Relaxed structures: SnTe2

In SnTe2, every Te atom was replaced by S or Se. Each began in the structure of SnTe2, and the atoms and the lattice relaxed within its symmetry.

SnTe2 (P21/c), relaxed in HSE06+D3 (VASP):
{"group": "P2_1/c", "cell": {"a": 7.513, "b": 8.835, "c": 7.332, "beta": 108.24}, "sites": [["Sn", "4e", 0.1425, 0.1383, 0.1595], ["Te", "4e", 0.2428, 0.6241, 0.5103], ["Te", "4e", 0.282, 0.0992, 0.5519]]}

SnS2 (P21/c), relaxed in HSE06+D3 (VASP):
{"group": "P2_1/c", "cell": {"a": 6.343, "b": 8.828, "c": 6.398, "beta": 100.49}, "sites": [["S", "4e", 0.2438, 0.6028, 0.5047], ["S", "4e", 0.2629, 0.1329, 0.5101], ["Sn", "4e", 0.1334, 0.1353, 0.1347]]}

SnS2 (P21/c), relaxed in rev-vdW-DF2 (VASP):
{"group": "P2_1/c", "cell": {"a": 6.049, "b": 8.635, "c": 6.3, "beta": 99.32}, "sites": [["S", "4e", 0.2553, 0.6124, 0.513], ["S", "4e", 0.2731, 0.1214, 0.5409], ["Sn", "4e", 0.138, 0.1319, 0.1575]]}

SnSe2 (P21/c), relaxed in HSE06+D3 (VASP):
{"group": "P2_1/c", "cell": {"a": 6.714, "b": 8.956, "c": 6.719, "beta": 102.1}, "sites": [["Se", "4e", 0.247, 0.6088, 0.5033], ["Se", "4e", 0.2702, 0.1236, 0.5182], ["Sn", "4e", 0.1342, 0.1363, 0.1376]]}

SnSe2 (P21/c), relaxed in rev-vdW-DF2 (VASP):
{"group": "P2_1/c", "cell": {"a": 6.558, "b": 8.453, "c": 6.753, "beta": 104.18}, "sites": [["Se", "4e", 0.2563, 0.6203, 0.5068], ["Se", "4e", 0.2841, 0.1022, 0.5529], ["Sn", "4e", 0.1442, 0.1353, 0.1641]]}

SnSe2 (P21/c), relaxed in r2SCAN+D3(BJ) (VASP):
{"group": "P2_1/c", "cell": {"a": 6.518, "b": 8.759, "c": 6.664, "beta": 102.32}, "sites": [["Se", "4e", 0.2542, 0.6147, 0.5083], ["Se", "4e", 0.2772, 0.1157, 0.5365], ["Sn", "4e", 0.139, 0.1348, 0.1512]]}
